Relaxed crystal structures

LiLa2Mg3 (P63/mmc), relaxed in r2SCAN:
{"group": "P6_3/mmc", "cell": {"a": 6.22, "c": 10.033}, "sites": [["La", "4f", "1/3", "2/3", 0.0781], ["Li", "2a", 0, 0, 0], ["Mg", "6h", 0.8316, 0.6632, 0.25]]}

La2Mg3Cd (P63/mmc), relaxed in r2SCAN:
{"group": "P6_3/mmc", "cell": {"a": 6.205, "c": 9.832}, "sites": [["La", "4f", "1/3", "2/3", 0.0589], ["Cd", "2a", 0, 0, 0], ["Mg", "6h", 0.8339, 0.6678, 0.25]]}

La2Mg3Al (P63/mmc), relaxed in r2SCAN:
{"group": "P6_3/mmc", "cell": {"a": 6.116, "c": 9.808}, "sites": [["La", "4f", "1/3", "2/3", 0.0565], ["Al", "2a", 0, 0, 0], ["Mg", "6h", 0.8336, 0.6672, 0.25]]}

La2Mg3Zn (P63/mmc), relaxed in r2SCAN:
{"group": "P6_3/mmc", "cell": {"a": 6.123, "c": 9.594}, "sites": [["La", "4f", "1/3", "2/3", 0.0553], ["Zn", "2a", 0, 0, 0], ["Mg", "6h", 0.8373, 0.6746, 0.25]]}

AcMg2 (P63/mmc), relaxed in r2SCAN:
{"group": "P6_3/mmc", "cell": {"a": 6.393, "c": 10.379}, "sites": [["Ac", "4f", "1/3", "2/3", 0.0649], ["Mg", "2a", 0, 0, 0], ["Mg", "6h", 0.832, 0.664, 0.25]]}
